Relaxed structures from a DFT study of C on O's site in a stack of monoclinic ZrO2(010) between TiN(001) electrodes with 5.5 more O per nm²

They can include metastable forms and reference structures, such as a clean host or a free molecule. Learned potentials proposed many of the starting structures, and made any amorphous part.

A periodic cell (CN60O123Ti60Zr56, net moment 0.4 μB), relaxed in r2SCAN:
300
Lattice="10.6607 0 0 3.6445 10.1684 0 0.5174 -0.2549 30.6042" pbc="T T T"
Ti 9.876 6.659 0.048
Ti 5.83 7.696 0.004
N 11.231 2.273 0.13
N 11.96 6.398 0.148
N 6.13 9.844 0.11
N 8.933 0.409 0.201
N 4.845 1.307 0.16
N 7.213 3.038 0.17
N 3.051 3.891 0.2
N 5.409 5.621 0.2
N 7.845 7.24 0.238
N 3.68 8.126 0.205
N 10.228 8.939 0.235
N 9.567 4.697 0.258
Ti 11.321 2.155 2.128
N 0.364 0.082 2.228
Ti 8.975 0.494 2.192
N 6.881 0.918 2.204
Ti 4.798 1.342 2.182
N 2.732 1.762 2.208
N 9.26 2.588 2.212
Ti 7.203 3.018 2.221
N 5.118 3.463 2.18
Ti 3.037 3.833 2.222
N 11.653 4.29 2.185
N 7.498 5.143 2.234
N 3.367 6.017 2.197
N 9.902 6.82 2.224
N 5.761 7.719 2.204
Ti 3.682 8.184 2.213
N 12.279 8.535 2.208
N 8.147 9.385 2.178
Ti 6.054 9.883 2.169
Ti 9.584 4.67 2.256
Ti 5.419 5.58 2.264
Ti 11.974 6.413 2.25
Ti 7.836 7.254 2.276
Ti 10.229 8.976 2.266
Ti 6.881 0.916 4.345
N 4.805 1.337 4.32
Ti 2.737 1.746 4.335
N 11.337 2.18 4.323
Ti 9.273 2.591 4.343
N 7.198 3.03 4.331
Ti 5.116 3.451 4.332
N 3.054 3.876 4.33
Ti 11.663 4.27 4.314
Ti 7.507 5.138 4.349
N 5.437 5.586 4.341
Ti 3.366 6.011 4.315
N 11.965 6.411 4.337
Ti 9.897 6.827 4.349
Ti 5.748 7.722 4.323
N 3.682 8.132 4.35
Ti 8.135 9.397 4.298
N 6.065 9.821 4.324
Ti 0.349 0.088 4.37
N 8.947 0.494 4.351
N 9.585 4.708 4.352
N 7.822 7.269 4.36
Ti 12.279 8.553 4.363
N 10.205 8.96 4.35
N 2.745 1.757 6.444
Ti 7.223 3.02 6.429
N 5.137 3.463 6.447
Ti 9.597 4.672 6.448
Ti 5.425 5.617 6.431
Ti 11.983 6.39 6.433
Ti 7.809 7.302 6.448
Ti 10.172 8.98 6.447
N 8.124 9.389 6.442
N 0.329 0.078 6.498
Ti 8.938 0.533 6.472
N 6.876 0.915 6.484
Ti 4.796 1.302 6.454
Ti 11.338 2.198 6.502
N 9.276 2.597 6.475
Ti 3.046 3.883 6.453
N 11.66 4.292 6.488
N 7.515 5.151 6.461
N 3.368 6.008 6.482
N 9.89 6.824 6.487
N 5.742 7.711 6.49
Ti 3.683 8.11 6.459
N 12.267 8.553 6.496
Ti 6.073 9.815 6.501
N 4.853 1.428 8.412
N 3.118 3.861 8.428
N 5.468 5.569 8.424
N 11.955 6.461 8.426
N 5.933 9.835 8.441
N 11.371 2.16 8.475
N 7.216 3.025 8.513
N 9.569 4.678 8.469
N 7.851 7.259 8.518
N 10.17 8.938 8.481
N 8.91 0.549 8.589
Ti 5.154 3.478 8.596
N 3.654 8.113 8.577
Ti 6.877 0.967 8.715
Ti 7.462 5.163 8.743
Ti 9.939 6.707 8.68
Ti 12.232 8.504 8.706
Ti 0.297 0.143 8.776
Ti 5.689 7.729 8.816
Ti 3.329 5.993 8.93
Ti 2.892 1.615 9.038
Ti 11.767 4.223 9.002
Ti 9.303 2.696 9.083
Ti 8.275 9.157 9.118
O 3.709 0.382 10.28
O 2.094 5.163 10.344
O 5.079 3.406 10.513
O 10.648 3.565 10.483
O 7.469 5.055 10.547
O 10.139 6.265 10.517
O 6.093 8.13 10.517
O 10.726 0.529 10.623
O 6.774 0.827 10.589
O 2.435 2.515 10.622
O 4.318 6.146 10.567
O 12.001 8.595 10.568
O 8.893 8.614 10.775
O 8.549 2.517 10.928
Zr 8.77 0.288 11.54
Zr 3.555 4.443 11.587
Zr 9.136 4.657 11.608
Zr 6.415 2.54 11.88
Zr 11.549 2.165 11.986
Zr 10.59 7.608 12.014
Zr 7.823 9.842 12.041
Zr 5.234 7.237 12.145
O 4.905 1.344 12.808
O 9.096 6.302 12.846
O 3.663 6.081 12.926
O 2.186 0.935 13.04
O 10.056 1.112 12.981
O 2.276 3.569 13.043
O 12.044 8.894 13.037
O 7.477 1.141 13.131
O 10.35 3.643 13.101
O 5.017 3.736 13.079
O 7.688 3.734 13.081
O 4.14 8.601 13.14
O 6.726 8.593 13.158
O 9.388 8.856 13.234
O 11.642 6.345 13.293
O 6.391 6.183 13.383
Zr 13.3 7.426 14.107
Zr 3.595 2.319 14.17
Zr 8.923 2.36 14.217
Zr 8.032 7.332 14.26
Zr 6.23 4.58 14.639
Zr 11.575 4.651 14.604
Zr 5.344 9.633 14.581
Zr 10.729 9.728 14.663
O 3.462 0.548 15.187
O 2.54 5.73 15.344
O 8.74 0.654 15.378
O 7.9 5.685 15.402
O 4.753 3.275 15.593
O 2.139 3.207 15.665
O 7.493 3.196 15.69
O 10.169 3.25 15.659
O 3.906 8.314 15.666
O 6.575 8.308 15.739
O 9.271 8.303 15.705
O 11.912 8.327 15.693
O 0.808 0.636 15.973
O 6.049 0.674 15.95
O 10.585 5.731 16.006
O 5.263 5.706 16.053
Zr 3.543 4.623 16.765
Zr 8.914 4.593 16.82
Zr 8.028 9.713 16.777
Zr 13.374 9.689 16.782
Zr 11.541 2.321 17.218
Zr 6.174 2.367 17.229
Zr 5.323 7.407 17.237
Zr 10.657 7.413 17.237
O 4.272 1.336 17.733
O 9.846 1.235 17.892
O 3.587 6.345 17.896
O 8.955 6.326 17.928
O 2.281 3.712 18.242
O 10.305 3.715 18.306
O 4.921 3.763 18.328
O 7.619 3.84 18.263
O 4.109 8.812 18.336
O 6.768 8.806 18.266
O 9.413 8.78 18.328
O 12.113 8.764 18.253
O 1.761 1.259 18.724
C 7.006 1.274 18.73
O 11.593 6.316 18.698
O 6.248 6.35 18.717
Zr 8.801 2.244 19.346
Zr 3.547 2.31 19.358
Zr 8.004 7.402 19.39
Zr 13.334 7.394 19.398
Zr 6.257 4.574 19.81
Zr 11.563 4.577 19.815
Zr 5.398 9.684 19.824
Zr 10.726 9.688 19.829
O 8.882 0.544 20.529
O 3.551 0.561 20.462
O 2.665 5.638 20.497
O 7.981 5.672 20.526
O 2.158 3.188 20.934
O 4.823 3.183 20.878
O 10.152 3.213 20.893
O 3.985 8.268 20.872
O 9.271 8.253 20.899
O 7.484 3.222 20.998
O 12.011 8.218 20.982
O 6.622 8.29 20.952
O 0.851 0.564 21.33
O 5.327 5.648 21.32
O 10.648 5.664 21.308
O 6.205 0.523 21.423
Zr 3.591 4.578 21.973
Zr 8.918 4.58 21.987
Zr 8.061 9.666 21.99
Zr 13.405 9.656 21.986
Zr 6.202 2.313 22.422
Zr 11.513 2.336 22.4
Zr 5.356 7.378 22.425
Zr 10.673 7.396 22.404
O 4.455 1.226 23.122
O 3.616 6.297 23.139
O 9.792 1.219 23.179
O 8.944 6.304 23.154
O 2.308 3.723 23.488
O 4.105 8.753 23.536
O 6.773 8.763 23.494
O 12.101 8.802 23.493
O 4.985 3.692 23.567
O 7.667 3.71 23.561
O 10.317 3.711 23.554
O 9.431 8.767 23.556
O 1.804 1.247 23.847
O 7.136 1.286 23.942
O 6.266 6.293 23.945
O 11.631 6.313 23.895
Zr 3.524 2.302 24.56
Zr 8.902 2.318 24.622
Zr 7.987 7.351 24.585
Zr 13.318 7.36 24.566
Zr 5.327 9.719 24.992
Zr 10.693 9.702 24.954
Zr 6.285 4.551 25.078
Zr 11.603 4.606 25.05
O 3.355 0.606 25.733
O 7.927 5.713 25.841
O 8.655 0.695 25.896
O 2.63 5.674 25.878
O 4.832 3.12 26.091
O 2.189 3.167 26.142
O 10.219 3.265 26.065
O 3.848 8.289 26.054
O 9.205 8.269 26.1
O 11.899 8.375 26.103
O 6.496 8.339 26.202
O 11.26 0.651 26.325
O 7.531 3.241 26.329
O 5.896 0.518 26.358
O 10.576 5.822 26.418
O 5.211 5.587 26.482
Zr 3.602 4.424 27.247
Zr 9.066 4.661 27.25
Zr 7.906 9.65 27.181
Zr 13.321 9.665 27.218
Zr 6.223 2.115 27.532
Zr 5.133 7.33 27.496
Zr 11.548 2.254 27.607
Zr 10.591 7.623 27.561
O 4.427 1.124 28.386
O 4.206 8.913 28.479
O 10.032 3.311 28.588
O 2.055 3.789 28.635
O 12.257 8.378 28.649
O 2.074 0.822 28.681
O 7.435 0.969 28.704
O 10.21 0.975 28.699
O 5.299 3.496 28.724
O 3.894 5.988 28.67
O 9.147 8.778 28.68
O 7.781 4.838 28.778
O 10.152 6.166 28.831
O 6.569 7.588 28.807
Ti 0.762 -0.114 29.935
Ti 3.378 1.232 30.031
Ti 9.795 2.399 30.241
Ti 7.384 0.762 30.486
Ti 12.297 4.008 30.489
Ti 7.965 4.889 30.527
Ti 3.888 5.889 30.549
Ti 12.677 8.3 30.518
Ti 5.53 3.339 30.565
Ti 8.811 9.001 30.552

A periodic cell (CN60O123Ti60Zr56), relaxed in r2SCAN:
300
Lattice="10.6607 0 0 3.6445 10.1684 0 0.5174 -0.2549 30.6042" pbc="T T T"
Ti 5.841 7.708 0.008
N 11.254 2.261 0.118
N 11.964 6.404 0.142
Ti 9.878 6.662 0.06
N 6.127 9.852 0.11
N 8.941 0.422 0.198
N 4.845 1.317 0.153
N 7.219 3.041 0.162
N 3.059 3.895 0.197
N 5.415 5.628 0.195
N 7.849 7.244 0.233
N 3.686 8.141 0.197
N 10.233 8.947 0.228
N 9.574 4.701 0.253
Ti 11.329 2.156 2.138
N 0.369 0.086 2.226
Ti 8.983 0.501 2.199
N 6.888 0.924 2.199
Ti 4.803 1.351 2.183
N 2.74 1.766 2.201
N 9.268 2.593 2.202
Ti 7.211 3.023 2.22
N 5.124 3.47 2.174
Ti 3.043 3.836 2.226
N 11.661 4.293 2.174
N 7.504 5.146 2.226
N 3.373 6.026 2.188
Ti 11.979 6.418 2.25
N 9.908 6.824 2.217
N 5.767 7.724 2.198
Ti 3.692 8.194 2.216
N 12.286 8.541 2.198
N 8.154 9.391 2.168
Ti 6.062 9.888 2.178
Ti 9.588 4.673 2.257
Ti 5.427 5.586 2.261
Ti 7.841 7.256 2.274
Ti 10.234 8.983 2.265
N 8.955 0.5 4.348
Ti 6.891 0.922 4.346
N 4.812 1.341 4.316
Ti 2.742 1.755 4.332
N 11.344 2.184 4.322
Ti 9.282 2.597 4.342
N 7.206 3.035 4.326
Ti 5.122 3.454 4.329
N 3.061 3.881 4.33
Ti 11.67 4.277 4.307
N 9.591 4.712 4.35
Ti 7.511 5.142 4.347
N 5.443 5.591 4.339
Ti 3.374 6.012 4.308
N 11.971 6.415 4.335
Ti 9.902 6.83 4.345
Ti 5.756 7.725 4.32
N 3.69 8.136 4.348
N 10.213 8.964 4.344
Ti 8.143 9.404 4.29
N 6.073 9.826 4.322
Ti 0.356 0.094 4.374
N 7.829 7.273 4.356
Ti 12.286 8.556 4.358
Ti 4.801 1.307 6.442
N 2.753 1.76 6.447
Ti 7.232 3.027 6.425
N 5.143 3.465 6.448
Ti 3.049 3.886 6.449
Ti 9.603 4.677 6.444
Ti 5.427 5.623 6.429
Ti 11.994 6.393 6.427
Ti 7.808 7.307 6.439
Ti 10.181 8.982 6.434
N 0.34 0.081 6.509
Ti 8.95 0.539 6.464
N 6.885 0.921 6.482
Ti 11.348 2.203 6.493
N 9.284 2.602 6.484
N 11.666 4.298 6.495
N 7.519 5.157 6.463
N 3.375 6.011 6.486
N 9.895 6.83 6.489
N 5.748 7.715 6.49
Ti 3.697 8.109 6.456
N 12.277 8.555 6.495
N 8.134 9.392 6.454
Ti 6.077 9.82 6.484
N 4.859 1.413 8.408
N 3.122 3.848 8.437
N 5.468 5.571 8.428
N 11.959 6.466 8.422
N 5.964 9.826 8.44
N 11.392 2.166 8.476
N 7.22 3.032 8.509
N 9.57 4.685 8.465
N 7.847 7.28 8.513
N 10.183 8.947 8.465
N 8.922 0.554 8.6
Ti 5.152 3.475 8.578
N 3.667 8.112 8.585
Ti 0.311 0.148 8.745
Ti 6.891 0.973 8.679
Ti 7.459 5.168 8.724
Ti 9.924 6.737 8.652
Ti 12.241 8.495 8.678
Ti 5.716 7.757 8.819
Ti 3.346 6 8.925
Ti 2.886 1.641 9.026
Ti 11.75 4.258 8.97
Ti 8.275 9.215 9.04
Ti 9.316 2.701 9.055
O 3.707 0.397 10.272
O 2.09 5.161 10.341
O 5.08 3.391 10.521
O 10.654 3.562 10.478
O 7.463 5.069 10.541
O 10.131 6.251 10.51
O 10.733 0.539 10.628
O 6.782 0.823 10.583
O 4.324 6.119 10.59
O 6.093 8.143 10.557
O 11.996 8.584 10.561
O 2.459 2.503 10.678
O 8.914 8.617 10.745
O 8.54 2.526 10.932
Zr 8.761 0.281 11.484
Zr 3.535 4.408 11.559
Zr 9.121 4.644 11.57
Zr 6.398 2.505 11.86
Zr 11.534 2.154 11.967
Zr 10.564 7.603 11.972
Zr 7.8 9.764 11.979
Zr 5.212 7.227 12.148
O 4.849 1.274 12.811
O 9.077 6.276 12.847
O 3.645 6.063 12.94
O 10.029 1.094 12.969
O 12.015 8.87 13.028
O 2.128 0.949 13.149
O 7.448 1.118 13.117
O 2.279 3.561 13.082
O 10.339 3.623 13.102
O 4.999 3.685 13.102
O 7.664 3.71 13.091
O 4.123 8.595 13.16
O 6.698 8.609 13.209
O 9.355 8.808 13.234
O 11.622 6.319 13.294
O 6.377 6.168 13.391
Zr 13.281 7.404 14.079
Zr 3.595 2.269 14.153
Zr 8.907 2.324 14.172
Zr 8.011 7.302 14.24
Zr 6.204 4.548 14.625
Zr 11.562 4.648 14.564
Zr 5.293 9.639 14.626
Zr 10.69 9.712 14.617
O 8.696 0.611 15.324
O 3.3 0.634 15.408
O 2.511 5.723 15.37
O 7.873 5.664 15.428
O 4.755 3.235 15.637
O 2.117 3.212 15.692
O 7.469 3.18 15.709
O 10.137 3.212 15.672
O 3.863 8.289 15.674
O 6.543 8.31 15.746
O 9.226 8.282 15.732
O 11.855 8.297 15.689
O 5.913 0.703 15.803
O 5.242 5.704 16.038
O 10.542 5.68 16.005
O 0.645 0.621 16.065
Zr 3.56 4.623 16.754
Zr 8.884 4.567 16.8
Zr 13.244 9.607 16.751
Zr 8.031 9.68 16.77
Zr 11.577 2.35 17.132
Zr 6.247 2.268 17.206
Zr 10.65 7.346 17.245
Zr 5.314 7.412 17.232
O 9.253 1.117 17.962
O 3.641 6.293 17.955
O 8.972 6.254 17.978
C 7.734 0.982 18.148
O 4.658 1.143 18.06
O 2.32 3.68 18.246
O 10.312 3.561 18.342
O 4.965 3.68 18.324
O 7.611 3.757 18.308
O 12.145 8.589 18.254
O 9.449 8.74 18.336
O 4.09 8.805 18.328
O 6.777 8.794 18.275
O 1.77 1.222 18.608
O 11.624 6.207 18.657
O 6.273 6.337 18.684
Zr 3.541 2.307 19.378
Zr 8.015 7.401 19.401
Zr 13.355 7.352 19.408
Zr 8.818 2.437 19.5
Zr 6.203 4.62 19.814
Zr 5.369 9.68 19.82
Zr 10.801 9.729 19.762
Zr 11.575 4.571 19.851
O 3.423 0.599 20.532
O 7.953 5.67 20.549
O 8.773 0.668 20.628
O 2.618 5.644 20.562
O 2.145 3.178 20.937
O 4.787 3.209 20.867
O 10.139 3.252 20.945
O 3.952 8.286 20.881
O 6.601 8.292 20.932
O 9.254 8.26 20.906
O 11.955 8.31 20.909
O 7.442 3.227 20.959
O 0.765 0.616 21.249
O 6.092 0.629 21.174
O 5.286 5.678 21.296
O 10.626 5.695 21.29
Zr 3.584 4.577 22.015
Zr 8.906 4.637 22.047
Zr 8.05 9.668 21.96
Zr 13.389 9.691 21.99
Zr 6.188 2.297 22.428
Zr 11.523 2.33 22.446
Zr 5.351 7.394 22.449
Zr 10.674 7.427 22.408
O 4.515 1.201 23.142
O 9.846 1.214 23.227
O 3.636 6.296 23.167
O 8.965 6.334 23.175
O 2.314 3.711 23.498
O 4.994 3.685 23.548
O 7.666 3.706 23.545
O 4.101 8.77 23.525
O 6.774 8.767 23.475
O 9.44 8.799 23.529
O 12.102 8.793 23.462
O 10.321 3.723 23.558
O 1.857 1.214 23.796
O 7.187 1.246 23.845
O 6.287 6.29 23.917
O 11.64 6.313 23.87
Zr 3.537 2.294 24.581
Zr 8.905 2.332 24.643
Zr 7.976 7.384 24.612
Zr 13.312 7.37 24.582
Zr 5.318 9.723 25.013
Zr 10.685 9.716 24.971
Zr 6.286 4.567 25.099
Zr 11.606 4.63 25.081
O 3.34 0.612 25.741
O 7.924 5.726 25.837
O 8.637 0.708 25.889
O 2.621 5.689 25.882
O 4.839 3.134 26.08
O 2.198 3.17 26.135
O 10.222 3.283 26.067
O 3.848 8.304 26.05
O 9.208 8.295 26.092
O 11.893 8.388 26.087
O 6.498 8.341 26.183
O 5.882 0.549 26.329
O 11.25 0.677 26.303
O 7.531 3.245 26.307
O 10.572 5.847 26.408
O 5.202 5.608 26.46
Zr 7.903 9.659 27.21
Zr 13.321 9.678 27.235
Zr 3.615 4.422 27.272
Zr 9.083 4.679 27.273
Zr 5.125 7.338 27.521
Zr 6.224 2.12 27.553
Zr 11.564 2.26 27.63
Zr 10.594 7.648 27.592
O 4.439 1.142 28.376
O 4.211 8.929 28.465
O 10.035 3.318 28.585
O 2.064 3.794 28.63
O 12.267 8.387 28.639
O 2.091 0.815 28.665
O 7.441 0.964 28.69
O 10.216 0.983 28.694
O 5.291 3.517 28.707
O 3.904 5.995 28.666
O 9.152 8.793 28.671
O 7.776 4.837 28.772
O 10.148 6.168 28.819
O 6.581 7.613 28.795
Ti 0.766 -0.108 29.957
Ti 3.364 1.239 30.048
Ti 9.803 2.403 30.255
Ti 7.394 0.768 30.486
Ti 12.303 4.016 30.518
Ti 7.966 4.891 30.53
Ti 12.684 8.306 30.545
Ti 5.527 3.342 30.576
Ti 3.894 5.899 30.571
Ti 8.815 9.021 30.588

A periodic cell (CN60O123Ti60Zr56), relaxed in r2SCAN:
300
Lattice="10.6607 0 0 3.6445 10.1684 0 0.5174 -0.2549 30.6042" pbc="T T T"
Ti 5.841 7.703 0.011
N 11.255 2.254 0.121
N 11.963 6.4 0.146
Ti 9.877 6.657 0.065
N 6.127 9.846 0.115
N 8.939 0.417 0.203
N 4.844 1.312 0.158
N 7.219 3.036 0.166
N 3.058 3.889 0.202
N 5.414 5.624 0.198
N 7.847 7.239 0.237
N 3.684 8.137 0.2
N 10.232 8.942 0.233
N 9.575 4.694 0.255
Ti 11.33 2.15 2.141
N 0.369 0.081 2.227
Ti 8.982 0.495 2.202
N 6.888 0.919 2.203
Ti 4.804 1.345 2.186
N 2.74 1.761 2.203
N 9.268 2.587 2.204
Ti 7.212 3.018 2.222
N 5.124 3.465 2.178
Ti 3.044 3.83 2.228
N 11.661 4.287 2.177
N 7.505 5.14 2.228
N 3.373 6.021 2.19
N 9.907 6.818 2.22
N 5.766 7.719 2.2
Ti 3.692 8.188 2.219
N 12.285 8.535 2.201
N 8.154 9.386 2.172
Ti 6.062 9.882 2.18
Ti 9.588 4.667 2.26
Ti 5.427 5.581 2.263
Ti 11.979 6.413 2.253
Ti 7.84 7.25 2.277
Ti 10.234 8.977 2.268
Ti 6.891 0.916 4.349
N 4.813 1.336 4.32
Ti 2.744 1.749 4.334
N 11.345 2.179 4.323
Ti 9.282 2.591 4.345
N 7.206 3.029 4.329
Ti 5.124 3.449 4.331
N 3.062 3.875 4.332
Ti 11.671 4.271 4.309
Ti 7.513 5.135 4.348
N 5.444 5.585 4.34
Ti 3.375 6.006 4.311
N 11.972 6.409 4.336
Ti 9.903 6.824 4.346
Ti 5.756 7.719 4.323
N 3.69 8.13 4.348
N 10.214 8.959 4.347
Ti 8.144 9.398 4.293
N 6.073 9.82 4.324
Ti 0.357 0.088 4.375
N 8.955 0.494 4.351
N 9.593 4.706 4.351
N 7.83 7.267 4.358
Ti 12.286 8.551 4.361
Ti 4.803 1.301 6.447
N 2.756 1.754 6.446
Ti 7.233 3.019 6.428
Ti 3.053 3.878 6.45
Ti 9.604 4.67 6.444
Ti 5.43 5.614 6.428
Ti 11.995 6.387 6.426
Ti 7.814 7.301 6.438
Ti 10.181 8.978 6.438
N 0.341 0.075 6.508
Ti 8.949 0.533 6.466
N 6.886 0.915 6.487
Ti 11.35 2.196 6.492
N 9.286 2.595 6.489
N 5.145 3.459 6.451
N 11.669 4.291 6.498
N 7.522 5.149 6.463
N 3.377 6.004 6.487
N 9.898 6.823 6.488
N 5.75 7.709 6.49
Ti 3.696 8.105 6.453
N 12.278 8.55 6.497
N 8.135 9.387 6.451
Ti 6.082 9.817 6.485
N 4.86 1.412 8.415
N 3.127 3.842 8.437
N 5.472 5.566 8.426
N 11.964 6.462 8.42
N 5.964 9.827 8.439
N 11.396 2.156 8.474
N 7.222 3.023 8.511
N 9.572 4.678 8.467
N 7.856 7.266 8.51
N 10.184 8.94 8.47
N 8.923 0.547 8.602
Ti 5.157 3.472 8.581
N 3.667 8.107 8.579
Ti 0.318 0.143 8.742
Ti 6.889 0.964 8.687
Ti 7.466 5.162 8.723
Ti 9.934 6.726 8.652
Ti 12.248 8.494 8.675
Ti 5.709 7.741 8.794
Ti 3.341 5.991 8.915
Ti 2.896 1.624 9.031
Ti 9.316 2.687 9.045
Ti 11.755 4.244 8.962
Ti 8.278 9.185 9.062
O 3.716 0.376 10.282
O 2.088 5.15 10.335
O 5.094 3.394 10.531
O 10.665 3.546 10.47
O 7.47 5.066 10.539
O 10.152 6.246 10.505
O 6.092 8.119 10.524
O 10.741 0.531 10.629
O 6.78 0.815 10.599
O 4.316 6.117 10.58
O 12.009 8.583 10.564
O 2.474 2.492 10.674
O 8.923 8.598 10.749
O 8.55 2.513 10.93
Zr 8.781 0.279 11.492
Zr 3.54 4.415 11.554
Zr 9.138 4.635 11.551
Zr 6.41 2.504 11.864
Zr 11.544 2.152 11.96
Zr 10.608 7.591 11.973
Zr 7.858 9.786 11.995
Zr 5.228 7.224 12.123
O 4.896 1.289 12.836
O 9.106 6.264 12.825
O 3.665 6.064 12.933
O 10.053 1.092 12.977
O 12.064 8.875 13.036
O 2.166 0.952 13.13
O 7.48 1.115 13.141
O 2.272 3.568 13.065
O 10.346 3.626 13.09
O 4.987 3.691 13.12
O 7.672 3.709 13.08
O 4.156 8.588 13.154
O 6.739 8.595 13.166
O 9.408 8.811 13.231
O 11.643 6.327 13.294
O 6.397 6.159 13.361
Zr 3.582 2.286 14.148
Zr 13.306 7.402 14.09
Zr 8.933 2.341 14.174
Zr 8.039 7.275 14.197
Zr 6.218 4.562 14.61
Zr 11.582 4.627 14.573
Zr 5.34 9.62 14.591
Zr 10.754 9.71 14.627
O 3.439 0.573 15.326
O 8.734 0.655 15.391
O 2.516 5.722 15.356
O 7.895 5.657 15.404
O 2.138 3.195 15.687
O 4.768 3.196 15.658
O 7.491 3.197 15.692
O 10.166 3.227 15.658
O 9.26 8.242 15.689
O 3.899 8.305 15.678
O 6.566 8.261 15.721
O 11.91 8.312 15.697
O 0.77 0.624 15.988
O 6.09 0.611 15.994
O 5.233 5.686 16.023
O 10.565 5.691 16.003
Zr 8.031 9.563 16.708
Zr 3.517 4.616 16.78
Zr 8.924 4.554 16.786
Zr 13.361 9.689 16.776
Zr 6.139 2.395 17.147
Zr 11.569 2.301 17.221
Zr 5.295 7.375 17.224
Zr 10.665 7.373 17.214
O 9.771 1.263 17.931
O 8.958 6.243 17.943
O 3.568 6.357 17.905
O 4.6 1.099 17.954
O 7.655 3.522 18.283
O 2.314 3.687 18.268
O 10.345 3.71 18.331
O 4.921 3.815 18.264
O 6.759 8.748 18.251
O 9.392 8.695 18.296
O 4.085 8.813 18.335
O 12.041 8.828 18.254
O 1.907 1.188 18.602
O 6.268 6.262 18.663
O 11.615 6.324 18.68
C 5.747 1.247 18.952
Zr 3.676 2.267 19.449
Zr 7.971 7.344 19.374
Zr 13.307 7.444 19.395
Zr 8.962 2.371 19.46
Zr 6.228 4.528 19.829
Zr 11.63 4.607 19.823
Zr 5.387 9.688 19.824
Zr 10.535 9.691 19.806
O 8.665 0.595 20.377
O 7.967 5.607 20.5
O 2.665 5.687 20.516
O 3.432 0.581 20.611
O 4.827 3.245 20.949
O 10.166 3.235 20.867
O 3.939 8.313 20.872
O 6.595 8.268 20.931
O 9.246 8.27 20.856
O 2.174 3.207 20.955
O 7.497 3.159 20.974
O 11.957 8.267 20.962
O 0.69 0.648 21.184
O 5.324 5.67 21.297
O 10.643 5.671 21.305
O 6.247 0.454 21.545
Zr 13.326 9.701 21.942
Zr 3.582 4.603 22.014
Zr 8.911 4.606 22.031
Zr 8.039 9.657 22.045
Zr 11.524 2.334 22.424
Zr 5.332 7.39 22.438
Zr 10.669 7.409 22.419
Zr 6.203 2.296 22.464
O 4.457 1.229 23.146
O 9.734 1.254 23.115
O 8.914 6.324 23.129
O 3.613 6.323 23.151
O 2.308 3.725 23.505
O 7.663 3.716 23.546
O 10.323 3.715 23.531
O 4.057 8.807 23.498
O 6.744 8.764 23.491
O 12.072 8.825 23.473
O 4.98 3.699 23.584
O 9.408 8.748 23.575
O 1.796 1.224 23.801
O 6.25 6.299 23.941
O 11.62 6.327 23.882
O 7.107 1.317 24
Zr 3.517 2.31 24.594
Zr 7.96 7.359 24.624
Zr 13.295 7.397 24.578
Zr 8.891 2.328 24.652
Zr 5.3 9.717 25.011
Zr 10.664 9.708 24.988
Zr 6.271 4.555 25.104
Zr 11.604 4.629 25.079
O 3.331 0.604 25.732
O 7.928 5.707 25.829
O 8.661 0.687 25.877
O 2.622 5.69 25.871
O 3.843 8.302 26.042
O 4.826 3.122 26.099
O 2.184 3.174 26.143
O 10.217 3.281 26.055
O 9.186 8.278 26.114
O 11.883 8.382 26.098
O 6.486 8.334 26.186
O 11.251 0.671 26.314
O 7.528 3.237 26.321
O 5.876 0.522 26.373
O 10.571 5.84 26.415
O 5.204 5.596 26.478
Zr 7.882 9.654 27.224
Zr 13.315 9.673 27.247
Zr 3.605 4.426 27.278
Zr 9.08 4.67 27.277
Zr 5.122 7.334 27.523
Zr 6.215 2.117 27.564
Zr 11.562 2.253 27.637
Zr 10.581 7.645 27.599
O 4.425 1.143 28.387
O 4.205 8.922 28.467
O 10.031 3.31 28.584
O 2.061 3.789 28.637
O 12.261 8.383 28.646
O 2.085 0.804 28.67
O 7.444 0.961 28.694
O 10.213 0.977 28.7
O 5.289 3.515 28.717
O 3.895 5.994 28.671
O 9.142 8.794 28.684
O 7.774 4.836 28.775
O 10.143 6.164 28.825
O 6.578 7.612 28.795
Ti 0.764 -0.116 29.963
Ti 3.359 1.239 30.055
Ti 9.801 2.396 30.26
Ti 7.394 0.762 30.489
Ti 12.3 4.011 30.526
Ti 7.966 4.887 30.533
Ti 12.682 8.3 30.548
Ti 5.525 3.337 30.581
Ti 3.892 5.895 30.575
Ti 8.812 9.019 30.592
